Relaxed structures from a DFT study of ScH2 (Fm-3m)

They can include metastable forms and reference structures, such as a clean host or a free molecule. Learned potentials proposed many of the starting structures, and made any amorphous part.

A crystal (2 H and 1 Sc atoms), relaxed in rev-vdW-DF2:
3
Lattice="0 2.378 2.378 2.378 0 2.378 2.378 2.378 0" pbc="T T T"
Sc 0 0 0
H 1.189 1.189 1.189
H 3.567 3.567 3.567
